Relaxed surfaces of CuZnS2 (I-42d)

Miller indices refer to the conventional cell with roughly a = 5.3 Å, c = 10.6 Å. A slab's termination, or an adsorbate's site, needn't be the most stable one. Unless it was free, the lattice is the bulk crystal's, which may come from another functional.

A (102) slab (10 Cu, 20 S and 10 Zn atoms), relaxed in RPBE:
40
Lattice="5.3917 0 0 0 15.2811 0 0 0 21.864" pbc="T T F"
S 1.291 0.004 6.908
S 1.372 3.802 6.961
S 1.566 7.656 7.09
S 1.431 11.497 7.072
Zn 2.422 1.864 7.54
Cu 2.397 5.679 7.494
Cu 2.428 9.603 7.503
Zn 2.457 13.47 7.57
Cu 0.125 0.01 8.912
Zn 0.085 3.836 8.919
Zn 0.097 7.657 8.93
Cu 0.115 11.504 8.925
S 4.025 5.761 9.025
S 4.116 9.634 8.955
S 4.126 1.869 9.083
S 4.176 13.391 9.091
S 1.362 0.046 10.898
Cu 2.742 1.922 10.925
S 1.416 3.828 10.932
Cu 2.742 5.734 10.939
Zn 2.743 9.552 10.886
S 1.31 11.469 10.932
S 1.362 7.61 10.966
Zn 2.743 13.385 10.978
S 4.025 1.895 12.839
S 4.126 5.787 12.78
S 4.176 9.546 12.773
Zn 0.097 -0.001 12.934
Zn 0.085 3.82 12.945
Cu 0.115 11.433 12.939
S 4.116 13.303 12.909
Cu 0.125 7.646 12.952
Zn 2.422 5.792 14.324
Zn 2.457 9.467 14.294
Cu 2.397 1.977 14.37
Cu 2.428 13.334 14.361
S 1.566 0 14.774
S 1.431 11.44 14.792
S 1.372 3.854 14.903
S 1.291 7.652 14.956

A (102) slab with CO2H added as an adsorbate (1 C, 20 Cu, 1 H, 2 O, 40 S and 20 Zn atoms), relaxed in RPBE with the first 48 atoms held:
84
Lattice="10.7834 0 0 0 15.2811 0 0 0 21.864" pbc="T T F"
S 1.291 0.004 5.658
S 6.683 0.004 5.658
S 1.372 3.802 5.711
S 6.764 3.802 5.711
S 1.566 7.656 5.84
S 6.958 7.656 5.84
S 1.431 11.497 5.822
S 6.823 11.497 5.822
Cu 2.397 5.679 6.244
Cu 7.789 5.679 6.244
Zn 2.422 1.864 6.29
Zn 7.814 1.864 6.29
Cu 2.428 9.603 6.253
Cu 7.82 9.603 6.253
Zn 2.457 13.47 6.32
Zn 7.849 13.47 6.32
Cu 0.125 0.01 7.662
Cu 5.517 0.01 7.662
Zn 0.085 3.836 7.669
Zn 5.476 3.836 7.669
Zn 0.097 7.657 7.68
Zn 5.489 7.657 7.68
S 4.116 9.634 7.705
S 9.508 9.634 7.705
Cu 0.115 11.504 7.675
Cu 5.507 11.504 7.675
S 4.126 1.869 7.833
S 9.518 1.869 7.833
S 4.025 5.761 7.775
S 9.417 5.761 7.775
S 4.176 13.391 7.841
S 9.568 13.391 7.841
S 1.362 0.046 9.648
S 6.753 0.046 9.648
Zn 2.743 9.552 9.636
Zn 8.135 9.552 9.636
Cu 2.742 1.922 9.675
Cu 8.133 1.922 9.675
S 1.416 3.828 9.682
S 6.808 3.828 9.682
Cu 2.742 5.734 9.689
Cu 8.133 5.734 9.689
S 1.362 7.61 9.716
S 6.753 7.61 9.716
S 1.31 11.469 9.682
S 6.702 11.469 9.682
Zn 2.743 13.385 9.728
Zn 8.135 13.385 9.728
S 4.122 5.784 11.53
S 9.513 5.766 11.535
Cu 10.78 11.434 11.548
S 4.005 1.896 11.601
S 9.412 1.887 11.587
S 9.548 9.52 11.556
S 4.135 9.553 11.558
S 4.166 13.332 11.614
Zn 5.507 0.027 11.688
Zn 0.082 3.804 11.687
Zn 5.465 3.812 11.69
Cu 0.122 7.63 11.694
Cu 5.508 7.644 11.702
Cu 5.512 11.437 11.702
S 9.482 13.306 11.673
Zn 0.085 15.27 11.677
Cu 2.369 1.896 13.143
Cu 7.785 1.975 13.12
Zn 2.421 5.756 13.07
Zn 7.809 5.781 13.076
Zn 2.448 9.303 13.067
Zn 7.85 9.44 13.104
Cu 7.792 13.331 13.13
Cu 2.522 13.362 13.067
S 6.951 0.006 13.544
S 1.474 11.435 13.532
S 6.823 11.425 13.544
S 1.395 3.804 13.632
S 6.753 3.845 13.649
S 1.491 15.224 13.571
S 6.662 7.628 13.715
S 1.239 7.569 13.753
C 0.331 11.437 15.018
H 0.633 13.345 15.044
O 10.596 10.433 15.426
O 0.129 12.659 15.54

A (102) slab with CO2H added as an adsorbate (1 C, 20 Cu, 1 H, 2 O, 40 S and 20 Zn atoms), relaxed in RPBE with the first 48 atoms held:
84
Lattice="10.7834 0 0 0 15.2811 0 0 0 21.864" pbc="T T F"
S 1.291 0.004 5.658
S 6.683 0.004 5.658
S 1.372 3.802 5.711
S 6.764 3.802 5.711
S 1.566 7.656 5.84
S 6.958 7.656 5.84
S 1.431 11.497 5.822
S 6.823 11.497 5.822
Cu 2.397 5.679 6.244
Cu 7.789 5.679 6.244
Zn 2.422 1.864 6.29
Zn 7.814 1.864 6.29
Cu 2.428 9.603 6.253
Cu 7.82 9.603 6.253
Zn 2.457 13.47 6.32
Zn 7.849 13.47 6.32
Cu 0.125 0.01 7.662
Cu 5.517 0.01 7.662
Zn 0.085 3.836 7.669
Zn 5.476 3.836 7.669
Zn 0.097 7.657 7.68
Zn 5.489 7.657 7.68
S 4.116 9.634 7.705
S 9.508 9.634 7.705
Cu 0.115 11.504 7.675
Cu 5.507 11.504 7.675
S 4.126 1.869 7.833
S 9.518 1.869 7.833
S 4.025 5.761 7.775
S 9.417 5.761 7.775
S 4.176 13.391 7.841
S 9.568 13.391 7.841
S 1.362 0.046 9.648
S 6.753 0.046 9.648
Zn 2.743 9.552 9.636
Zn 8.135 9.552 9.636
Cu 2.742 1.922 9.675
Cu 8.133 1.922 9.675
S 1.416 3.828 9.682
S 6.808 3.828 9.682
Cu 2.742 5.734 9.689
Cu 8.133 5.734 9.689
S 1.362 7.61 9.716
S 6.753 7.61 9.716
S 1.31 11.469 9.682
S 6.702 11.469 9.682
Zn 2.743 13.385 9.728
Zn 8.135 13.385 9.728
Cu 5.051 7.648 11.127
S 9.559 5.784 11.499
S 9.554 9.527 11.543
S 4.037 1.895 11.593
S 9.404 1.891 11.595
S 4.054 5.724 11.607
S 4.11 9.604 11.592
Zn 5.5 0.005 11.687
Zn 0.096 3.787 11.68
Zn 5.486 3.817 11.675
Cu 0.157 7.66 11.703
Cu 0.104 11.431 11.684
Cu 5.52 11.449 11.669
S 4.122 13.318 11.658
S 9.488 13.298 11.669
Zn 0.076 15.273 11.679
Cu 2.397 1.972 13.112
Zn 2.398 9.498 13.131
Cu 2.432 13.331 13.107
Cu 7.782 13.317 13.125
Cu 7.788 1.999 13.152
Zn 8.079 5.647 13.192
Zn 2.347 5.764 13.154
Zn 8.042 9.54 13.274
S 6.976 0.009 13.527
S 1.558 15.279 13.513
S 6.81 11.397 13.555
S 1.373 11.475 13.578
S 1.315 3.811 13.687
S 6.739 3.905 13.691
S 1.254 7.653 13.743
S 7.804 7.571 14.537
H 6.034 5.679 15.085
C 6.069 7.628 15.213
O 5.5 6.43 15.443
O 5.528 8.672 15.468

A (102) slab (20 Cu, 40 S and 20 Zn atoms), relaxed in RPBE with the first 48 atoms held:
80
Lattice="10.7834 0 0 0 15.2811 0 0 0 21.864" pbc="T T F"
S 1.291 0.004 5.658
S 6.683 0.004 5.658
S 1.372 3.802 5.711
S 6.764 3.802 5.711
S 1.566 7.656 5.84
S 6.958 7.656 5.84
S 1.431 11.497 5.822
S 6.823 11.497 5.822
Cu 2.397 5.679 6.244
Cu 7.789 5.679 6.244
Zn 2.422 1.864 6.29
Zn 7.814 1.864 6.29
Cu 2.428 9.603 6.253
Cu 7.82 9.603 6.253
Zn 2.457 13.47 6.32
Zn 7.849 13.47 6.32
Cu 0.125 0.01 7.662
Cu 5.517 0.01 7.662
Zn 0.085 3.836 7.669
Zn 5.476 3.836 7.669
Zn 0.097 7.657 7.68
Zn 5.489 7.657 7.68
S 4.116 9.634 7.705
S 9.508 9.634 7.705
Cu 0.115 11.504 7.675
Cu 5.507 11.504 7.675
S 4.126 1.869 7.833
S 9.518 1.869 7.833
S 4.025 5.761 7.775
S 9.417 5.761 7.775
S 4.176 13.391 7.841
S 9.568 13.391 7.841
S 1.362 0.046 9.648
S 6.753 0.046 9.648
Zn 2.743 9.552 9.636
Zn 8.135 9.552 9.636
Cu 2.742 1.922 9.675
Cu 8.133 1.922 9.675
S 1.416 3.828 9.682
S 6.808 3.828 9.682
Cu 2.742 5.734 9.689
Cu 8.133 5.734 9.689
S 1.362 7.61 9.716
S 6.753 7.61 9.716
S 1.31 11.469 9.682
S 6.702 11.469 9.682
Zn 2.743 13.385 9.728
Zn 8.135 13.385 9.728
Cu 5.083 7.65 11.167
S 9.479 5.798 11.547
S 9.546 9.53 11.538
S 4.046 1.903 11.592
S 9.404 1.893 11.584
S 4.064 5.723 11.598
S 4.108 9.598 11.594
Zn 5.502 0.004 11.69
Zn 0.056 3.834 11.673
Zn 5.52 3.828 11.7
Cu 0.119 7.637 11.664
Cu 0.097 11.408 11.674
Cu 5.525 11.445 11.665
S 4.125 13.312 11.657
S 9.506 13.297 11.658
Zn 0.085 15.279 11.682
Cu 2.397 1.976 13.101
Cu 7.781 1.973 13.135
Zn 2.348 5.767 13.132
Zn 2.365 9.504 13.098
Cu 2.434 13.333 13.105
Cu 7.802 13.28 13.11
Zn 8.034 5.883 13.402
Zn 8.088 9.357 13.368
S 1.564 0.001 13.515
S 6.897 11.33 13.456
S 6.991 15.257 13.523
S 6.858 3.908 13.61
S 1.363 11.482 13.575
S 1.314 3.816 13.661
S 1.236 7.65 13.701
S 7.759 7.643 14.716

A (102) slab with CO2H added as an adsorbate (1 C, 20 Cu, 1 H, 2 O, 40 S and 20 Zn atoms), relaxed in RPBE with the first 48 atoms held:
84
Lattice="10.7834 0 0 0 15.2811 0 0 0 21.864" pbc="T T F"
S 1.291 0.004 5.658
S 6.683 0.004 5.658
S 1.372 3.802 5.711
S 6.764 3.802 5.711
S 1.566 7.656 5.84
S 6.958 7.656 5.84
S 1.431 11.497 5.822
S 6.823 11.497 5.822
Cu 2.397 5.679 6.244
Cu 7.789 5.679 6.244
Zn 2.422 1.864 6.29
Zn 7.814 1.864 6.29
Cu 2.428 9.603 6.253
Cu 7.82 9.603 6.253
Zn 2.457 13.47 6.32
Zn 7.849 13.47 6.32
Cu 0.125 0.01 7.662
Cu 5.517 0.01 7.662
Zn 0.085 3.836 7.669
Zn 5.476 3.836 7.669
Zn 0.097 7.657 7.68
Zn 5.489 7.657 7.68
S 4.116 9.634 7.705
S 9.508 9.634 7.705
Cu 0.115 11.504 7.675
Cu 5.507 11.504 7.675
S 4.126 1.869 7.833
S 9.518 1.869 7.833
S 4.025 5.761 7.775
S 9.417 5.761 7.775
S 4.176 13.391 7.841
S 9.568 13.391 7.841
S 1.362 0.046 9.648
S 6.753 0.046 9.648
Zn 2.743 9.552 9.636
Zn 8.135 9.552 9.636
Cu 2.742 1.922 9.675
Cu 8.133 1.922 9.675
S 1.416 3.828 9.682
S 6.808 3.828 9.682
Cu 2.742 5.734 9.689
Cu 8.133 5.734 9.689
S 1.362 7.61 9.716
S 6.753 7.61 9.716
S 1.31 11.469 9.682
S 6.702 11.469 9.682
Zn 2.743 13.385 9.728
Zn 8.135 13.385 9.728
S 9.51 5.721 11.518
Cu 10.778 7.628 11.545
S 9.564 9.59 11.511
S 4.02 1.893 11.584
S 9.443 1.9 11.586
S 4.043 5.807 11.585
S 4.111 9.515 11.576
Zn 0.113 -0.001 11.695
Zn 0.152 3.817 11.72
Zn 5.434 3.863 11.685
Cu 5.484 7.634 11.684
Cu 0.148 11.446 11.689
Cu 5.475 11.377 11.672
S 4.125 13.291 11.654
S 9.52 13.307 11.656
Zn 5.484 15.278 11.684
Zn 7.858 9.498 13.037
Cu 2.413 1.958 13.148
Cu 7.795 1.969 13.093
Zn 7.821 5.744 13.076
Cu 2.436 13.283 13.115
Cu 7.826 13.333 13.1
Zn 2.597 5.933 13.51
S 1.003 7.627 13.535
Zn 2.641 9.271 13.458
S 1.526 11.345 13.453
S 6.803 11.449 13.524
S 1.596 15.249 13.532
S 6.961 15.279 13.521
S 6.744 3.828 13.639
S 1.478 3.872 13.63
S 6.744 7.643 13.641
O 3.673 6.469 15.147
O 3.684 8.773 15.12
C 3.945 7.624 15.599
H 4.5 7.634 16.559

A (102) slab with CO2H added as an adsorbate (1 C, 20 Cu, 1 H, 2 O, 40 S and 20 Zn atoms), relaxed in RPBE with the first 48 atoms held:
84
Lattice="10.7834 0 0 0 15.2811 0 0 0 21.864" pbc="T T F"
S 1.291 0.004 5.658
S 6.683 0.004 5.658
S 1.372 3.802 5.711
S 6.764 3.802 5.711
S 1.566 7.656 5.84
S 6.958 7.656 5.84
S 1.431 11.497 5.822
S 6.823 11.497 5.822
Cu 2.397 5.679 6.244
Cu 7.789 5.679 6.244
Zn 2.422 1.864 6.29
Zn 7.814 1.864 6.29
Cu 2.428 9.603 6.253
Cu 7.82 9.603 6.253
Zn 2.457 13.47 6.32
Zn 7.849 13.47 6.32
Cu 0.125 0.01 7.662
Cu 5.517 0.01 7.662
Zn 0.085 3.836 7.669
Zn 5.476 3.836 7.669
Zn 0.097 7.657 7.68
Zn 5.489 7.657 7.68
S 4.116 9.634 7.705
S 9.508 9.634 7.705
Cu 0.115 11.504 7.675
Cu 5.507 11.504 7.675
S 4.126 1.869 7.833
S 9.518 1.869 7.833
S 4.025 5.761 7.775
S 9.417 5.761 7.775
S 4.176 13.391 7.841
S 9.568 13.391 7.841
S 1.362 0.046 9.648
S 6.753 0.046 9.648
Zn 2.743 9.552 9.636
Zn 8.135 9.552 9.636
Cu 2.742 1.922 9.675
Cu 8.133 1.922 9.675
S 1.416 3.828 9.682
S 6.808 3.828 9.682
Cu 2.742 5.734 9.689
Cu 8.133 5.734 9.689
S 1.362 7.61 9.716
S 6.753 7.61 9.716
S 1.31 11.469 9.682
S 6.702 11.469 9.682
Zn 2.743 13.385 9.728
Zn 8.135 13.385 9.728
S 4.126 5.803 11.525
S 9.536 5.776 11.531
S 9.578 9.51 11.526
S 4.029 1.91 11.576
S 9.429 1.887 11.591
S 4.12 9.575 11.561
Cu 0.021 11.439 11.561
Zn 0.1 3.806 11.695
Zn 5.472 3.832 11.693
Cu 0.163 7.624 11.709
Cu 5.476 7.695 11.686
Cu 5.491 11.436 11.675
S 4.087 13.308 11.691
S 9.48 13.336 11.657
Zn 0.104 15.267 11.675
Zn 5.465 15.268 11.676
Zn 7.85 9.443 13.04
Cu 2.38 1.848 13.109
Cu 7.787 1.981 13.107
Zn 2.429 5.797 13.1
Zn 7.819 5.791 13.059
Cu 7.806 13.364 13.114
S 1.191 11.528 13.427
S 6.932 0.02 13.529
Zn 2.643 9.689 13.45
S 6.866 11.439 13.487
S 1.574 15.142 13.502
S 1.447 3.793 13.623
S 6.767 3.859 13.647
S 1.376 7.728 13.636
Cu 2.705 13.204 13.551
S 6.675 7.643 13.688
O 3.724 10.154 15.108
O 3.744 12.455 15.094
C 4.012 11.304 15.558
H 4.593 11.313 16.504

A (102) slab (20 Cu, 40 S and 20 Zn atoms), relaxed in RPBE with the first 48 atoms held:
80
Lattice="10.7834 0 0 0 15.2811 0 0 0 21.864" pbc="T T F"
S 1.291 0.004 5.658
S 6.683 0.004 5.658
S 1.372 3.802 5.711
S 6.764 3.802 5.711
S 1.566 7.656 5.84
S 6.958 7.656 5.84
S 1.431 11.497 5.822
S 6.823 11.497 5.822
Cu 2.397 5.679 6.244
Cu 7.789 5.679 6.244
Zn 2.422 1.864 6.29
Zn 7.814 1.864 6.29
Cu 2.428 9.603 6.253
Cu 7.82 9.603 6.253
Zn 2.457 13.47 6.32
Zn 7.849 13.47 6.32
Cu 0.125 0.01 7.662
Cu 5.517 0.01 7.662
Zn 0.085 3.836 7.669
Zn 5.476 3.836 7.669
Zn 0.097 7.657 7.68
Zn 5.489 7.657 7.68
S 4.116 9.634 7.705
S 9.508 9.634 7.705
Cu 0.115 11.504 7.675
Cu 5.507 11.504 7.675
S 4.126 1.869 7.833
S 9.518 1.869 7.833
S 4.025 5.761 7.775
S 9.417 5.761 7.775
S 4.176 13.391 7.841
S 9.568 13.391 7.841
S 1.362 0.046 9.648
S 6.753 0.046 9.648
Zn 2.743 9.552 9.636
Zn 8.135 9.552 9.636
Cu 2.742 1.922 9.675
Cu 8.133 1.922 9.675
S 1.416 3.828 9.682
S 6.808 3.828 9.682
Cu 2.742 5.734 9.689
Cu 8.133 5.734 9.689
S 1.362 7.61 9.716
S 6.753 7.61 9.716
S 1.31 11.469 9.682
S 6.702 11.469 9.682
Zn 2.743 13.385 9.728
Zn 8.135 13.385 9.728
S 4.126 5.787 11.531
S 9.518 5.786 11.531
S 4.177 9.546 11.523
S 9.568 9.547 11.523
S 4.024 1.894 11.586
S 9.419 1.895 11.585
Zn 0.097 -0.001 11.684
Zn 5.487 -0.001 11.682
Zn 0.085 3.819 11.694
Zn 5.474 3.82 11.692
Cu 0.125 7.645 11.701
Cu 5.517 7.645 11.701
Cu 0.121 11.432 11.692
Cu 5.512 11.432 11.692
S 4.118 13.303 11.658
S 9.51 13.303 11.658
Zn 2.456 9.468 13.042
Zn 7.849 9.47 13.043
Cu 2.393 1.973 13.116
Cu 7.786 1.974 13.113
Zn 2.42 5.792 13.072
Zn 7.813 5.79 13.073
Cu 2.432 13.333 13.112
Cu 7.824 13.334 13.111
S 6.958 0 13.523
S 1.433 11.44 13.545
S 6.824 11.442 13.545
S 1.566 15.28 13.526
S 6.764 3.851 13.65
S 1.376 3.852 13.651
S 1.293 7.653 13.708
S 6.687 7.653 13.706

A (110) slab with CO2H added as an adsorbate (1 C, 6 Cu, 1 H, 2 O, 12 S and 6 Zn atoms), relaxed in RPBE with the first 12 atoms held:
28
Lattice="6.6214 0 0 -2.231 6.2342 0 0 0 23.7546" pbc="T T F"
S -1.125 5.49 5.668
S 3.441 2.328 5.828
Zn 3.1 0.126 6.303
Cu 5.338 3.356 6.275
Cu 2.27 3.013 7.635
Zn -2.172 6.186 7.645
S 0.04 2.347 7.76
S 2.228 5.342 7.85
S 3.252 2.264 9.617
Zn 5.493 3.087 9.7
S -1.089 5.467 9.685
Cu 1.116 6.183 9.701
S -0.033 2.245 11.611
Zn 2.197 3.068 11.587
S 2.229 5.451 11.576
Cu -2.199 6.162 11.575
Cu 5.192 3.216 13.048
S -1.071 5.373 13.469
S 3.265 2.274 13.583
Zn 1.193 6.119 13.605
Cu 2.114 3.166 15.323
Zn 4.307 6.012 15.299
S 2.175 5.358 15.59
S 0.651 1.794 16.406
O -1.022 5.607 17.284
C 1.481 0.573 17.392
O 2.384 1.052 18.275
H 2.798 0.268 18.692

A (110) slab (6 Cu, 12 S and 6 Zn atoms), relaxed in RPBE with the first 12 atoms held:
24
Lattice="6.6214 0 0 -2.231 6.2342 0 0 0 23.7546" pbc="T T F"
S -1.125 5.49 5.668
S 3.441 2.328 5.828
Zn 3.1 0.126 6.303
Cu 5.338 3.356 6.275
Cu 2.27 3.013 7.635
Zn -2.172 6.186 7.645
S 0.04 2.347 7.76
S 2.228 5.342 7.85
S 3.252 2.264 9.617
Zn 5.493 3.087 9.7
S -1.089 5.467 9.685
Cu 1.116 6.183 9.701
S -0.047 2.241 11.617
Zn 2.186 3.074 11.579
S 2.217 5.454 11.575
Cu -2.197 6.146 11.579
Cu 5.209 3.211 13.068
S -1.096 5.372 13.461
S 3.272 2.272 13.592
Zn 1.166 6.102 13.605
Zn 6.559 0.002 15.311
Cu 2.085 3.076 15.348
S 2.274 5.281 15.488
S 1.15 1.476 16.44

A (110) slab with CO2H added as an adsorbate (1 C, 6 Cu, 1 H, 2 O, 12 S and 6 Zn atoms), relaxed in RPBE with the first 12 atoms held:
28
Lattice="6.6214 0 0 -2.231 6.2342 0 0 0 23.7546" pbc="T T F"
S -1.125 5.49 5.668
S 3.441 2.328 5.828
Zn 3.1 0.126 6.303
Cu 5.338 3.356 6.275
Cu 2.27 3.013 7.635
Zn -2.172 6.186 7.645
S 0.04 2.347 7.76
S 2.228 5.342 7.85
S 3.252 2.264 9.617
Zn 5.493 3.087 9.7
S -1.089 5.467 9.685
Cu 1.116 6.183 9.701
Cu 4.392 6.179 11.548
S -0.048 2.258 11.632
Zn 2.187 3.071 11.561
S 2.206 5.451 11.58
S -1.109 5.339 13.383
S 3.3 2.313 13.521
Cu 5.511 3.029 13.528
Zn 1.126 6.166 13.623
Cu 1.971 3.343 14.979
Zn 4.207 6 15.144
S 0.092 2.215 15.358
S 2.076 5.469 15.659
O -1.233 4.655 16.723
O -0.669 2.438 17.016
C -1.182 3.617 17.367
H 5.046 3.526 18.401

A (110) slab with CO2H added as an adsorbate (1 C, 6 Cu, 1 H, 2 O, 12 S and 6 Zn atoms), relaxed in RPBE with the first 12 atoms held:
28
Lattice="6.6214 0 0 -2.231 6.2342 0 0 0 23.7546" pbc="T T F"
S -1.125 5.49 5.668
S 3.441 2.328 5.828
Zn 3.1 0.126 6.303
Cu 5.338 3.356 6.275
Cu 2.27 3.013 7.635
Zn -2.172 6.186 7.645
S 0.04 2.347 7.76
S 2.228 5.342 7.85
S 3.252 2.264 9.617
Zn 5.493 3.087 9.7
S -1.089 5.467 9.685
Cu 1.116 6.183 9.701
Cu 4.338 6.233 11.476
S -0.048 2.313 11.645
Zn 2.231 2.973 11.624
S 2.208 5.365 11.566
Cu -0.565 3.525 13.451
S -1.402 5.656 13.537
Zn 1.215 6.07 13.52
S 3.252 2.199 13.73
Cu 1.504 1.215 14.97
Zn 3.887 4.264 14.997
S 0.457 3.199 15.432
S 1.664 4.914 15.558
O 1.105 0.446 16.801
O 4.561 4.577 16.87
C -1.519 5.618 17.364
H -1.374 5.584 18.465

A (110) slab with CO2H added as an adsorbate (1 C, 6 Cu, 1 H, 2 O, 12 S and 6 Zn atoms), relaxed in RPBE with the first 12 atoms held:
28
Lattice="6.6214 0 0 -2.231 6.2342 0 0 0 23.7546" pbc="T T F"
S -1.125 5.49 5.668
S 3.441 2.328 5.828
Zn 3.1 0.126 6.303
Cu 5.338 3.356 6.275
Cu 2.27 3.013 7.635
Zn -2.172 6.186 7.645
S 0.04 2.347 7.76
S 2.228 5.342 7.85
S 3.252 2.264 9.617
Zn 5.493 3.087 9.7
S -1.089 5.467 9.685
Cu 1.116 6.183 9.701
Zn 2.13 3.126 11.481
S 2.331 5.466 11.519
S -0.051 2.256 11.619
Cu -2.036 6.16 11.675
S 3.144 2.416 13.536
Zn 1.317 6.149 13.468
Cu 5.518 2.395 13.588
S -0.995 5.547 13.696
Cu 1.565 1.286 14.938
Zn 3.984 4.189 14.971
S 2.534 6.004 15.513
S 6.01 1.464 15.573
O 2.173 1.98 16.771
O 3.93 3.466 16.848
C 3.081 2.652 17.34
H 3.156 2.514 18.439

A (110) slab (6 Cu, 12 S and 6 Zn atoms), relaxed in RPBE with the first 12 atoms held:
24
Lattice="6.6214 0 0 -2.231 6.2342 0 0 0 23.7546" pbc="T T F"
S -1.125 5.49 5.668
S 3.441 2.328 5.828
Zn 3.1 0.126 6.303
Cu 5.338 3.356 6.275
Cu 2.27 3.013 7.635
Zn -2.172 6.186 7.645
S 0.04 2.347 7.76
S 2.228 5.342 7.85
S 3.252 2.264 9.617
Zn 5.493 3.087 9.7
S -1.089 5.467 9.685
Cu 1.116 6.183 9.701
S -0.062 2.254 11.634
Zn 2.181 3.075 11.559
S 2.211 5.456 11.576
Cu -2.205 6.173 11.551
S -1.105 5.312 13.403
S 3.333 2.327 13.506
Cu -1.055 2.992 13.616
Zn 1.121 6.163 13.613
Zn 6.385 0.088 14.953
Cu 1.994 3.322 14.992
S 0.106 2.286 15.429
S 2.163 5.457 15.591
